Relaxed surfaces of RhBi3 (Im-3)

Miller indices refer to the conventional cell with roughly a = 9.7 Å. A slab's termination, or an adsorbate's site, needn't be the most stable one. Unless it was free, the lattice is the bulk crystal's, which may come from another functional.

A (100) slab (36 Bi and 12 Rh atoms), relaxed in r2SCAN+rVV10 with the first 16 atoms held:
48
Lattice="9.6546 0 0 0 9.6546 0 0 0 27.4222" pbc="T T F"
Bi 1.52 0 12.122
Bi 8.135 0 12.122
Bi 4.827 1.585 12.057
Bi 4.827 8.07 12.057
Rh 2.414 2.414 12.951
Rh 7.241 2.414 12.951
Rh 2.414 7.241 12.951
Rh 7.241 7.241 12.951
Bi 0 3.243 13.845
Bi 3.308 4.827 13.78
Bi 6.347 4.827 13.78
Bi 0 6.412 13.845
Bi 3.243 1.52 15.365
Bi 6.412 1.52 15.365
Bi 3.243 8.135 15.365
Bi 6.412 8.135 15.365
Bi 0 3.27 7.286
Bi 0 6.385 7.286
Bi 3.35 4.827 7.603
Bi 6.304 4.827 7.603
Rh 2.36 2.469 8.249
Rh 7.295 2.469 8.249
Rh 2.36 7.186 8.249
Rh 7.295 7.186 8.249
Bi 4.827 1.573 8.944
Bi 4.827 8.081 8.944
Bi 1.53 0 8.963
Bi 8.125 0 8.963
Bi 1.571 3.31 10.583
Bi 8.084 3.31 10.583
Bi 1.571 6.344 10.583
Bi 8.084 6.344 10.583
Bi 0 3.267 16.981
Bi 3.309 4.827 16.973
Bi 6.345 4.827 16.973
Bi 0 6.388 16.981
Rh 2.436 2.416 17.777
Rh 7.218 2.416 17.777
Rh 2.436 7.239 17.777
Rh 7.218 7.239 17.777
Bi 1.451 0 18.279
Bi 8.204 0 18.279
Bi 4.827 1.544 18.668
Bi 4.827 8.111 18.668
Bi 1.548 3.294 20.196
Bi 8.107 3.294 20.196
Bi 1.548 6.361 20.196
Bi 8.107 6.361 20.196

A (110) slab (24 Bi and 8 Rh atoms), relaxed in r2SCAN+rVV10 with the first 11 atoms held:
32
Lattice="8.3611 0 0 -2.787 7.883 0 0 0 27.0391" pbc="T T F"
Rh 4.181 0 11.764
Rh -1.394 3.941 11.764
Bi 1.792 0.673 12.838
Bi 5.537 5.969 12.838
Bi 5.537 1.997 12.982
Bi 0.037 4.025 14.057
Bi 1.792 6.506 14.057
Bi 3.782 3.238 15.131
Bi 7.366 0.703 15.223
Rh 1.394 1.971 15.177
Rh 4.181 5.912 15.177
Bi 5.616 0.046 7.274
Bi 7.403 2.573 7.274
Bi -1.779 7.17 8.264
Rh 1.348 1.917 8.496
Bi 2.049 4.463 8.528
Rh 4.216 5.973 8.496
Bi 3.808 1.34 9.434
Bi 5.58 3.846 9.434
Bi 0.128 5.822 10.471
Bi -0.001 1.911 10.704
Bi 3.772 7.247 10.704
Bi -1.794 5.332 16.245
Bi -0.05 7.797 16.245
Bi 5.569 1.974 17.485
Bi 1.091 3.207 17.598
Bi 2.915 5.785 17.598
Rh -1.379 4.047 18.47
Rh 1.299 7.834 18.47
Bi 0.031 5.89 19.586
Bi 2.878 1.972 19.751
Bi 4.674 4.513 19.751

A (301) slab (48 Bi and 16 Rh atoms), relaxed in r2SCAN+rVV10 with the first 22 atoms held:
64
Lattice="9.6546 0 0 4.8273 15.2653 0 0 0 26.8419" pbc="T T F"
Bi 1.585 4.495 11.35
Bi 8.07 4.495 11.35
Bi 9.655 14.761 11.285
Bi 4.827 9.616 11.455
Rh 2.414 0 12.395
Rh 7.241 0 12.395
Bi 4.827 5.649 13.336
Bi 8.07 10.771 13.441
Bi 11.239 10.771 13.441
Bi 9.655 0.504 13.506
Bi 3.308 2.028 13.945
Bi 6.347 2.028 13.945
Rh 2.414 4.58 13.922
Rh 7.241 4.58 13.922
Bi 8.135 7.132 13.899
Bi 11.174 7.132 13.899
Bi 4.827 8.655 14.338
Bi 8.07 13.654 14.403
Bi 11.239 13.654 14.403
Bi 9.655 3.51 14.508
Rh 7.241 9.159 15.449
Rh 12.068 9.159 15.449
Bi 9.655 2.619 7.272
Bi 3.292 7.701 7.335
Bi 6.363 7.701 7.335
Rh 2.342 1.515 7.955
Rh 7.313 1.515 7.955
Bi 3.352 3.978 8.023
Bi 6.303 3.978 8.023
Bi 6.371 14.19 7.951
Bi 12.938 14.19 7.951
Bi 9.655 5.57 8.212
Bi 6.377 10.626 8.332
Bi 12.932 10.626 8.332
Bi 4.827 0.762 8.508
Rh 2.397 6.103 9.344
Rh 7.257 6.103 9.344
Bi 9.655 11.807 10.069
Bi 1.543 1.574 10.432
Bi 8.112 1.574 10.432
Bi 4.827 6.678 10.398
Bi 8.136 8.154 10.872
Bi 11.173 8.154 10.872
Rh 7.269 10.7 10.877
Rh 12.04 10.7 10.877
Bi 6.358 13.225 10.877
Bi 12.951 13.225 10.877
Bi 3.269 4.863 16.469
Bi 6.386 4.863 16.469
Bi 4.827 14.865 16.497
Bi 9.655 9.662 16.594
Bi 6.296 11.301 16.744
Bi 13.013 11.301 16.744
Bi 3.289 1.025 16.895
Bi 6.366 1.025 16.895
Rh 7.285 13.735 16.882
Rh 12.024 13.735 16.882
Bi 9.655 2.609 17.423
Bi 9.655 12.623 17.498
Bi 3.28 7.751 17.591
Bi 6.374 7.751 17.591
Rh 2.516 3.116 18.258
Rh 7.139 3.116 18.258
Bi 4.827 3.194 19.377

A (310) slab (48 Bi and 16 Rh atoms), relaxed in r2SCAN+rVV10 with the first 26 atoms held:
64
Lattice="9.6546 0 0 -4.8273 15.2653 0 0 0 26.7188" pbc="T T F"
Bi 4.827 2.467 11.244
Bi 4.827 12.628 11.291
Bi -1.52 9.182 11.812
Bi 1.52 9.182 11.812
Bi 3.243 5.626 12.229
Bi 6.412 5.626 12.229
Rh 2.414 3.053 12.313
Rh 7.241 3.053 12.313
Bi 1.585 0.481 12.398
Bi 8.07 0.481 12.398
Bi -1.52 12.189 12.815
Bi 1.52 12.189 12.815
Bi 4.827 8.743 13.336
Bi 0 3.639 13.383
Rh -2.414 7.633 13.84
Rh 2.414 7.633 13.84
Bi 0 6.522 14.344
Bi 4.827 11.626 14.297
Bi 3.308 3.076 14.865
Bi 6.347 3.076 14.865
Bi -3.243 14.785 15.282
Bi 3.243 14.785 15.282
Rh -2.414 12.212 15.367
Rh 2.414 12.212 15.367
Bi -1.585 9.64 15.451
Bi 1.585 9.64 15.451
Bi 0 5.473 7.464
Rh 2.406 4.494 7.953
Rh 7.248 4.494 7.953
Bi 4.827 3.481 8.257
Bi 0 8.305 8.441
Bi -3.293 15.25 8.697
Bi 3.293 15.25 8.697
Bi -1.564 11.695 9.151
Bi 1.564 11.695 9.151
Bi 3.238 6.586 9.292
Bi 6.417 6.586 9.292
Rh -2.35 9.152 9.35
Rh 2.35 9.152 9.35
Bi 1.514 2.926 9.809
Bi 8.141 2.926 9.809
Bi 4.827 9.747 10.295
Bi 0 14.762 10.672
Rh -2.416 13.735 10.765
Rh 2.416 13.735 10.765
Bi 3.318 6.081 15.811
Bi 6.336 6.081 15.811
Bi 0 12.915 16.296
Bi 0 2.703 16.426
Rh 2.391 1.548 16.892
Rh 7.264 1.548 16.892
Bi 4.827 0.477 16.997
Bi 0 5.698 17.407
Bi -3.266 12.081 17.921
Bi 3.266 12.081 17.921
Rh 2.522 6.169 18.282
Rh 7.133 6.169 18.282
Bi -1.576 8.736 18.374
Bi 1.576 8.736 18.374
Bi 3.285 3.563 18.525
Bi 6.369 3.563 18.525
Bi -3.307 15.087 18.815
Bi 3.307 15.087 18.815
Bi 4.827 6.758 19.257

A (100) slab (72 Bi and 24 Rh atoms), relaxed in r2SCAN+rVV10:
96
Lattice="9.6546 0 0 0 19.3092 0 0 0 28.9419" pbc="T T F"
Bi 1.538 12.903 7.244
Bi 8.116 12.903 7.244
Bi 1.529 16 7.254
Bi 8.126 16 7.254
Bi 3.26 0.034 8.755
Bi 6.394 0.034 8.755
Bi 3.282 9.65 8.764
Bi 6.373 9.65 8.764
Bi 4.827 15.974 8.991
Bi 4.827 6.314 9.104
Bi 4.827 3.357 9.192
Bi 4.827 13.075 9.298
Rh 2.417 16.944 9.648
Rh 7.238 16.944 9.648
Rh 2.477 7.311 9.746
Rh 7.177 7.311 9.746
Rh 2.419 12.04 9.661
Rh 7.236 12.04 9.661
Rh 2.48 2.347 9.791
Rh 7.175 2.347 9.791
Bi 1.568 4.835 10.341
Bi 8.087 4.835 10.341
Bi 0 8.118 10.42
Bi 1.556 14.492 10.406
Bi 8.099 14.492 10.406
Bi 0 1.552 10.457
Bi 0 11.157 10.462
Bi 0 17.824 10.463
Bi 3.314 1.514 12.128
Bi 6.34 1.514 12.128
Bi 3.311 8.085 12.099
Bi 6.344 8.085 12.099
Bi 3.299 11.209 12.084
Bi 6.356 11.209 12.084
Bi 3.302 17.702 12.072
Bi 6.352 17.702 12.072
Bi 1.591 4.821 13.426
Bi 8.064 4.821 13.426
Bi 1.579 14.488 13.533
Bi 8.076 14.488 13.533
Bi 0 1.53 13.608
Bi 0 8.12 13.589
Bi 0 11.18 13.644
Bi 0 17.789 13.624
Rh 2.414 2.414 14.471
Rh 7.241 2.414 14.471
Rh 2.406 7.229 14.458
Rh 7.249 7.229 14.458
Rh 2.414 12.068 14.471
Rh 7.241 12.068 14.471
Rh 2.421 16.908 14.484
Rh 7.233 16.908 14.484
Bi 4.827 3.297 15.334
Bi 4.827 6.348 15.318
Bi 4.827 12.957 15.298
Bi 3.248 9.649 15.409
Bi 6.406 9.649 15.409
Bi 4.827 16.016 15.353
Bi 3.237 0.006 15.516
Bi 6.418 0.006 15.516
Bi 1.513 3.313 16.814
Bi 8.142 3.313 16.814
Bi 1.516 16.051 16.843
Bi 8.138 16.051 16.843
Bi 1.525 6.435 16.87
Bi 8.13 6.435 16.87
Bi 1.528 12.928 16.858
Bi 8.126 12.928 16.858
Bi 4.827 3.275 18.485
Bi 4.827 6.313 18.479
Bi 3.271 9.644 18.536
Bi 6.383 9.644 18.536
Bi 4.827 12.98 18.48
Bi 4.827 16.019 18.522
Bi 3.259 19.301 18.601
Bi 6.395 19.301 18.601
Rh 2.347 2.48 19.151
Rh 7.307 2.48 19.151
Rh 2.35 16.825 19.196
Rh 7.305 16.825 19.196
Rh 2.411 7.192 19.294
Rh 7.244 7.192 19.294
Rh 2.409 12.096 19.281
Rh 7.246 12.096 19.281
Bi 0 11.062 19.644
Bi 0 1.47 19.75
Bi 0 17.822 19.838
Bi 0 8.162 19.951
Bi 1.567 4.793 20.187
Bi 8.088 4.793 20.187
Bi 1.545 14.486 20.178
Bi 8.109 14.486 20.178
Bi 3.298 8.137 21.688
Bi 6.356 8.137 21.688
Bi 3.289 11.234 21.698
Bi 6.365 11.234 21.698
